Relaxed crystal structures

ScTa3N6 (C2/m), relaxed in r2SCAN:
{"group": "C2/m", "cell": {"a": 5.576, "b": 9.151, "c": 5.294, "beta": 112.4}, "sites": [["Ta", "2a", 0, 0, 0], ["Sc", "2d", 0, 0.5, 0.5], ["Ta", "4h", 0, 0.1718, 0.5], ["N", "4i", 0.7961, 0, 0.2543], ["N", "8j", 0.2348, 0.1609, 0.2766]]}

Ta3N5 (C2/m), relaxed in r2SCAN:
{"group": "C2/m", "cell": {"a": 10.836, "b": 3.993, "c": 9.553, "beta": 95.46}, "sites": [["Ta", "4i", 0.137, 0, 0.0358], ["Ta", "4i", 0.7574, 0, 0.276], ["Ta", "4i", 0.0603, 0, 0.3614], ["N", "4i", 0.6915, 0, 0.0581], ["N", "4i", 0.228, 0, 0.2501], ["N", "4i", 0.6032, 0, 0.3589], ["N", "4i", 0.9727, 0, 0.1407], ["N", "4i", 0.8926, 0, 0.4266]]}
